Relaxed point defects in NiGe (Pnma)

Each is one defect in a periodic cell, named by the atoms that it adds and removes. Nearby atoms may have rearranged, and its site needn't be the most stable one. Unless it was free, the lattice is the bulk crystal's, which may come from another functional.

S in place of one Ge atom (Ge31Ni32S), relaxed in r2SCAN:
64
Lattice="5.3173 -6.8864 5.8069 -5.3173 -6.8864 5.8069 -5.3173 -6.8864 -5.8069" pbc="T T T"
S -4.231 -6.026 -2.462
Ge -4.303 -9.479 -2.401
Ni -8 -11.175 -1.786
Ni -2.681 -11.199 -1.771
Ni -2.728 -7.694 -1.79
Ni -2.728 -4.358 -1.79
Ni -5.321 -7.667 -1.175
Ni -5.344 -11.202 -1.106
Ge -6.975 -12.912 -0.496
Ge -1.615 -12.912 -0.473
Ge -6.919 -9.437 -0.52
Ge -1.668 -9.441 -0.51
Ge -1.634 -6.026 -0.464
Ge -1.668 -2.61 -0.51
Ge -3.669 -11.188 0.506
Ge -3.693 -7.732 0.506
Ni -5.301 -12.912 1.119
Ni -5.291 -9.472 1.13
Ni 0.025 -9.467 1.104
Ni 0.042 -6.026 1.129
Ni 0.025 -2.585 1.104
Ni 0.041 -12.912 1.182
Ni -7.991 -12.912 1.799
Ni -2.611 -12.912 1.793
Ni -2.647 -9.436 1.782
Ni -2.629 -6.026 1.803
Ge -1.054 -14.676 2.37
Ge -6.334 -14.633 2.413
Ge -6.334 -11.191 2.413
Ge -1.054 -11.149 2.37
Ge -1 -7.747 2.414
Ge -1 -4.304 2.414
Ge -4.305 -16.343 3.408
Ge -4.31 -12.912 3.387
Ge -4.305 -9.481 3.408
Ge 1.014 -9.459 3.406
Ge -4.308 -6.026 3.418
Ge 1.019 -6.026 3.411
Ni -2.674 -14.622 4.017
Ni -2.674 -11.202 4.017
Ni -2.683 -7.763 4.021
Ni 2.637 -7.739 4.036
Ni -0.004 -11.27 4.631
Ni -5.35 -18.054 4.693
Ni -5.348 -14.622 4.692
Ni -5.348 -11.202 4.692
Ni -5.35 -7.77 4.693
Ni -0.027 -7.736 4.701
Ge -1.664 -12.912 5.334
Ge -1.601 -9.501 5.287
Ge -3.657 -18.058 6.277
Ge -3.668 -14.635 6.305
Ge -3.668 -11.19 6.305
Ge 1.625 -11.206 6.313
Ge -3.657 -7.766 6.277
Ge 1.648 -7.749 6.313
Ni 0.021 -12.912 6.936
Ni 0.026 -9.465 6.937
Ni -2.627 -16.352 7.587
Ni -2.631 -12.912 7.602
Ni -2.627 -9.472 7.587
Ni 2.67 -9.501 7.589
Ge -1.017 -14.638 8.221
Ge -1.017 -11.187 8.221
